Relaxed structures from a DFT study of a Si dangling bond (backed by two O and one Si) near the interface of SiO2 on Si(110)

They can include metastable forms and reference structures, such as a clean host or a free molecule. Learned potentials proposed many of the starting structures, and made any amorphous part.

A reaction's end (FH6O73Si152, net moment 1 μB), relaxed in HSE06:
232
Lattice="10.8886 0 0 0 11.5491 0 -0.1241 0.8352 31.0585" pbc="T T T"
Si 1.52 4.094 0.548
Si 1.507 0.312 0.64
Si 7.927 2.165 0.655
Si 2.864 6.045 0.694
Si 7.959 6.084 0.653
Si 1.438 7.899 0.691
Si 2.728 9.866 0.732
Si 2.905 2.201 0.792
Si 8.06 9.93 0.822
Si 6.626 0.217 0.861
Si 6.674 4.136 0.871
Si 6.684 8.034 0.876
Si 0.029 4.116 2.445
Si 0.013 0.296 2.509
Si 9.507 2.2 2.45
Si 9.52 6.04 2.46
Si -0.006 7.957 2.562
Si 9.544 9.907 2.627
Si 4.07 6.04 2.711
Si 3.997 9.882 2.714
Si 5.343 0.251 2.785
Si 4.055 2.209 2.807
Si 5.401 4.121 2.8
Si 5.381 7.992 2.792
Si 1.297 0.28 4.514
Si 8.187 2.195 4.458
Si 1.289 4.127 4.479
Si 8.191 6.04 4.462
Si 1.301 7.963 4.533
Si 6.823 0.269 4.585
Si 2.635 2.206 4.627
Si 6.84 4.12 4.606
Si 2.654 6.043 4.565
Si 6.833 7.968 4.607
Si 2.637 9.895 4.592
Si 8.183 9.898 4.561
Si 9.505 2.194 6.419
Si 10.852 4.125 6.426
Si 9.5 6.048 6.426
Si 5.427 0.275 6.479
Si 10.857 0.272 6.456
Si 4.061 2.201 6.494
Si 5.435 4.12 6.49
Si 4.063 6.04 6.46
Si 5.429 7.967 6.495
Si 10.857 7.966 6.465
Si 4.062 9.896 6.473
Si 9.51 9.894 6.491
Si 8.141 2.196 8.346
Si 1.342 4.122 8.349
Si 1.349 0.269 8.372
Si 6.78 0.272 8.395
Si 2.703 2.198 8.402
Si 6.783 4.119 8.403
Si 2.71 6.043 8.382
Si 8.135 6.048 8.353
Si 1.352 7.968 8.369
Si 6.776 7.969 8.42
Si 2.712 9.894 8.401
Si 8.135 9.894 8.398
Si 4.059 2.195 10.318
Si 9.512 2.193 10.263
Si -0.022 4.125 10.27
Si 5.421 4.119 10.315
Si 4.068 6.045 10.306
Si 9.507 6.05 10.265
Si -0.012 7.969 10.285
Si 5.426 7.971 10.347
Si 4.068 9.893 10.331
Si 9.514 9.89 10.304
Si -0.017 11.815 10.292
Si 5.42 11.82 10.309
Si 2.686 2.193 12.221
Si 8.147 2.191 12.181
Si 1.341 4.13 12.194
Si 6.792 4.121 12.219
Si 2.709 6.05 12.221
Si 8.148 6.049 12.189
Si 1.349 7.973 12.206
Si 8.159 9.892 12.228
Si 1.343 11.805 12.22
Si 6.794 11.807 12.209
Si 6.79 7.978 12.273
Si 2.712 9.893 12.257
Si 4.083 2.178 14.106
Si 9.542 2.183 14.067
Si -0.017 4.121 14.112
Si 5.42 4.112 14.13
Si 4.089 6.067 14.133
Si 9.511 6.059 14.096
Si -0.015 7.974 14.113
Si -0.013 11.804 14.142
Si 5.425 11.812 14.117
Si 5.43 7.991 14.213
Si 4.043 9.896 14.216
Si 9.502 9.883 14.162
Si 1.472 4.096 15.939
Si 2.786 2.155 16.044
Si 8.228 2.186 15.985
Si 6.838 4.088 15.998
Si 2.707 6.067 16.022
Si 8.102 6.062 15.972
Si 6.803 11.844 16.01
Si 1.282 7.966 16.064
Si 8.09 9.892 16.062
Si 1.334 11.844 16.079
Si 6.701 7.977 16.213
Si 2.662 9.886 16.164
Si 0.184 4.176 17.839
Si 9.525 5.927 17.803
Si 9.628 2.336 17.891
Si 5.513 4.083 17.927
Si 4.059 5.92 17.935
Si 10.682 7.967 17.908
Si 5.475 11.769 17.938
Si 4.164 2.17 17.963
Si 9.457 9.99 17.957
Si -0.028 11.863 18.019
Si 5.237 7.919 18.182
Si 3.974 9.979 18.16
O 8.608 2.752 19.117
O 8.592 5.496 19.089
H 3.285 2.205 19.167
O 6.488 11.655 19.238
O 6.384 4.11 19.334
O 0.98 4.276 19.294
O 3.254 5.598 19.329
O 8.615 10.069 19.416
O 0.879 11.721 19.384
O 3.187 10.47 19.547
O 6.038 7.649 19.612
Si 7.96 4.13 19.682
Si 1.28 7.972 19.693
Si 1.952 5.215 20.188
Si 7.431 10.843 20.245
Si 1.787 10.767 20.329
H 9.143 8.839 20.355
O 1.221 6.611 20.592
O 1.099 9.318 20.593
F 9.402 8.037 20.78
Si 6.08 8.175 21.134
O 6.665 9.685 21.067
O 8.271 4.125 21.24
O 8.045 11.899 21.293
O 2.388 4.456 21.527
O 4.598 8.256 21.799
O 1.883 11.473 21.761
O 6.918 7.204 22.133
O 3.067 2.072 22.42
O 4.891 3.966 22.362
Si 3.305 3.661 22.563
Si 8.692 4.604 22.703
Si 7.662 0.835 22.791
O 6.574 2.017 22.781
O 9.157 6.155 22.788
Si 2.03 0.972 22.981
O 9.914 3.712 23.24
Si 8.091 7.277 23.268
O 0.663 1.695 23.445
Si 6.045 3.418 23.372
Si 4.42 8.349 23.408
O 8.381 8.874 23.445
O 8.993 1.269 23.564
O 7.322 4.389 23.56
O 6.978 11.162 23.556
O 3.172 9.282 23.775
Si 10.161 2.293 23.974
O 4.095 6.874 24.011
O 2.908 4.039 24.092
O 5.787 8.938 24.052
Si 7.2 9.717 24.199
O 2.621 11.762 24.282
H 0.376 9.152 24.513
O 0.757 10.015 24.668
O 5.328 3.273 24.826
O 7.84 6.856 24.838
Si 2.351 10.245 24.783
Si 3.89 3.796 25.365
Si 3.6 6.699 25.547
O 10.081 2.535 25.579
O 1.999 6.954 25.659
O 7.578 9.946 25.75
O 10.286 7.14 25.941
O 9.045 4.881 26.14
O 4.005 5.235 26.102
Si 8.801 6.477 26.085
H 6.657 0.722 26.294
O 3.271 2.681 26.336
O 2.861 10.014 26.306
O 4.363 7.843 26.38
Si 0.803 7.028 26.739
Si 9.446 3.443 26.757
Si 6.762 10.9 26.788
O 5.304 10.275 26.985
Si 4.071 9.271 27.079
O 8.123 2.801 27.443
O 8.12 7.034 27.437
O 1.381 1.292 27.608
O 0.891 5.753 27.696
O 1.005 8.292 27.708
Si 2.652 2.271 27.756
O 10.477 3.59 27.998
O 7.49 10.876 28.228
O 9.874 12.018 28.379
O 2.171 3.617 28.519
O 9.686 9.421 28.53
Si 0.795 4.455 28.622
O 3.859 8.889 28.64
O 3.745 1.483 28.652
O 7.37 4.955 28.736
Si 7.446 3.36 28.804
Si 7.408 6.551 28.797
Si 0.549 12.108 28.778
O 5.927 2.844 28.89
O 5.9 7.136 28.882
Si 0.358 9.172 28.877
O 1.116 10.601 28.946
Si 8.931 10.803 28.9
Si 4.754 7.987 29.648
Si 4.803 2.058 29.725
O 8.297 2.924 30.124
O 8.283 6.983 30.104
O 0.682 1.312 30.206
O 0.559 4.853 30.171
O 0.48 8.504 30.339
O 3.755 6.994 30.447
O 8.823 10.883 30.503
O 5.524 0.897 30.582
O 4 3.033 30.732
O 5.509 8.983 30.667
H 3.545 10.702 30.65
H 5.589 5.025 30.801

A reaction's end (FH6O73Si152, net moment 1 μB), relaxed in HSE06:
232
Lattice="10.8886 0 0 0 11.5491 0 -0.1241 0.8352 31.0585" pbc="T T T"
Si 1.526 4.097 0.545
Si 1.509 0.313 0.642
Si 7.928 2.163 0.652
Si 2.869 6.048 0.692
Si 7.958 6.084 0.653
Si 1.44 7.899 0.692
Si 2.729 9.866 0.734
Si 2.909 2.201 0.786
Si 8.06 9.929 0.822
Si 6.625 0.216 0.855
Si 6.675 4.135 0.87
Si 6.683 8.034 0.872
Si 9.508 2.201 2.45
Si 0.031 4.118 2.442
Si 0.014 0.298 2.509
Si 9.521 6.041 2.458
Si -0.005 7.958 2.563
Si 9.544 9.909 2.627
Si 4.074 6.041 2.709
Si 3.998 9.884 2.715
Si 5.346 0.251 2.783
Si 4.058 2.21 2.803
Si 5.404 4.122 2.8
Si 5.383 7.993 2.789
Si 1.298 0.282 4.515
Si 8.189 2.197 4.46
Si 1.29 4.128 4.477
Si 8.193 6.043 4.462
Si 1.302 7.964 4.537
Si 6.825 0.271 4.585
Si 2.637 2.208 4.624
Si 6.843 4.122 4.608
Si 2.656 6.044 4.563
Si 6.835 7.97 4.605
Si 2.638 9.897 4.594
Si 8.185 9.9 4.56
Si 9.506 2.197 6.421
Si 10.854 4.127 6.425
Si 9.503 6.051 6.426
Si 5.429 0.277 6.481
Si 10.859 0.275 6.457
Si 4.064 2.204 6.491
Si 5.437 4.124 6.492
Si 4.064 6.043 6.459
Si 5.43 7.97 6.493
Si 10.86 7.969 6.473
Si 4.063 9.899 6.474
Si 9.513 9.897 6.489
Si 1.345 4.125 8.348
Si 1.353 0.273 8.372
Si 6.781 0.274 8.401
Si 2.707 2.201 8.4
Si 8.141 2.199 8.35
Si 6.784 4.124 8.407
Si 2.711 6.047 8.382
Si 8.137 6.052 8.352
Si 1.354 7.971 8.383
Si 6.777 7.973 8.419
Si 2.714 9.897 8.404
Si 8.137 9.897 8.395
Si 4.064 2.199 10.316
Si 9.514 2.197 10.265
Si -0.021 4.129 10.268
Si 5.423 4.125 10.321
Si 4.067 6.051 10.308
Si 9.511 6.056 10.263
Si -0.008 7.974 10.306
Si 5.426 7.975 10.347
Si 4.066 9.897 10.336
Si 9.517 9.894 10.298
Si -0.015 11.82 10.291
Si 5.422 11.822 10.319
Si 2.686 2.198 12.214
Si 8.149 2.195 12.185
Si 1.342 4.134 12.192
Si 6.798 4.128 12.223
Si 2.707 6.056 12.222
Si 8.153 6.056 12.184
Si 1.345 7.977 12.245
Si 8.165 9.895 12.218
Si 1.341 11.814 12.22
Si 6.799 11.811 12.221
Si 6.794 7.983 12.27
Si 2.709 9.898 12.265
Si 4.086 2.184 14.094
Si 9.531 2.194 14.081
Si -0.017 4.124 14.109
Si 5.419 4.116 14.129
Si 4.091 6.071 14.128
Si 9.511 6.057 14.094
Si 9.509 9.894 14.146
Si -0.014 11.816 14.144
Si 5.429 11.821 14.133
Si -0.016 7.976 14.172
Si 5.434 7.993 14.211
Si 4.051 9.9 14.214
Si 1.474 4.099 15.931
Si 8.08 6.048 15.949
Si 2.79 2.165 16.027
Si 8.221 2.204 16.009
Si 6.79 4.094 16.03
Si 2.715 6.067 16.021
Si 8.088 9.915 16.022
Si 6.796 11.861 16.041
Si 1.29 7.966 16.141
Si 1.351 11.852 16.066
Si 6.727 7.989 16.199
Si 2.673 9.892 16.16
Si 0.204 4.151 17.838
Si 9.503 5.851 17.758
Si 9.644 2.319 17.91
Si 9.421 10.06 17.917
Si 4.125 2.18 17.971
Si 5.463 4.101 17.985
Si 4.035 5.979 17.958
Si 10.533 7.97 17.999
Si 5.466 11.804 17.981
Si 0.002 11.856 17.999
Si 4.009 9.98 18.136
Si 5.29 7.934 18.157
H 8.949 7.82 18.338
O 8.613 2.705 19.137
O 8.612 5.432 19.077
H 3.217 2.189 19.155
O 1.013 4.318 19.276
O 3.095 5.929 19.307
O 8.556 10.235 19.302
O 6.387 11.726 19.341
O 6.383 4.084 19.358
O 0.895 11.629 19.361
O 3.174 10.334 19.527
O 6.074 7.654 19.593
Si 7.962 4.084 19.694
Si 1.893 5.33 20.189
Si 0.277 7.936 20.236
Si 7.427 10.885 20.244
Si 1.793 10.675 20.313
O 1.115 9.246 20.631
O 1 6.573 20.714
F 9.805 8.044 21.041
Si 6.133 8.184 21.114
O 6.704 9.692 21.056
O 8.274 4.108 21.25
O 8.057 11.913 21.315
O 2.463 4.545 21.466
O 1.918 11.432 21.723
O 4.657 8.24 21.794
O 6.993 7.204 22.09
O 3 2.105 22.329
O 4.901 3.94 22.35
Si 3.303 3.679 22.514
Si 8.694 4.567 22.72
Si 7.659 0.81 22.815
O 6.56 1.983 22.814
O 9.172 6.113 22.822
Si 2.031 0.959 22.924
O 9.916 3.667 23.239
Si 8.113 7.255 23.277
O 0.646 1.634 23.42
Si 6.038 3.393 23.38
Si 4.459 8.336 23.398
O 8.424 8.846 23.469
O 8.974 1.241 23.618
O 7.321 4.357 23.571
O 6.979 11.121 23.558
O 3.232 9.299 23.761
Si 10.167 2.253 23.982
O 2.896 4.031 24.049
O 4.089 6.869 23.994
O 5.834 8.881 24.064
Si 7.233 9.686 24.209
O 2.668 11.781 24.226
H 0.4 9.186 24.601
O 0.804 10.052 24.61
Si 2.397 10.27 24.748
O 5.305 3.27 24.826
O 7.832 6.831 24.841
Si 3.859 3.793 25.338
Si 3.584 6.7 25.527
O 10.112 2.523 25.586
O 1.984 6.967 25.636
O 7.611 9.932 25.758
O 10.28 7.142 25.941
O 9.062 4.87 26.136
O 3.967 5.23 26.08
Si 8.801 6.464 26.085
H 6.679 0.71 26.286
O 3.233 2.682 26.309
O 2.882 10.032 26.281
O 4.35 7.835 26.369
Si 0.801 7.03 26.732
Si 9.463 3.433 26.756
Si 6.782 10.888 26.783
O 5.325 10.258 26.963
Si 4.078 9.271 27.062
O 8.137 2.797 27.441
O 8.122 7.023 27.437
O 1.379 1.291 27.612
Si 2.649 2.273 27.744
O 0.901 5.753 27.685
O 1.008 8.296 27.698
O 10.486 3.591 28.002
O 7.493 10.87 28.232
O 9.875 12.014 28.382
O 2.18 3.618 28.516
O 9.691 9.417 28.532
O 3.755 1.489 28.628
Si 0.805 4.459 28.618
O 3.868 8.896 28.625
O 7.372 4.949 28.736
Si 7.457 3.354 28.801
Si 7.407 6.545 28.797
Si 0.55 12.106 28.781
O 5.938 2.837 28.886
O 5.9 7.133 28.877
Si 0.364 9.17 28.875
O 1.12 10.599 28.947
Si 8.934 10.798 28.903
Si 4.755 7.992 29.638
Si 4.806 2.056 29.713
O 8.305 2.921 30.123
O 8.281 6.981 30.103
O 0.682 1.31 30.208
O 0.57 4.863 30.166
O 0.489 8.499 30.336
O 3.752 7.004 30.439
O 8.828 10.878 30.506
O 5.52 0.894 30.576
O 4 3.029 30.721
O 5.512 8.984 30.659
H 3.546 10.702 30.651
H 5.586 5.026 30.802
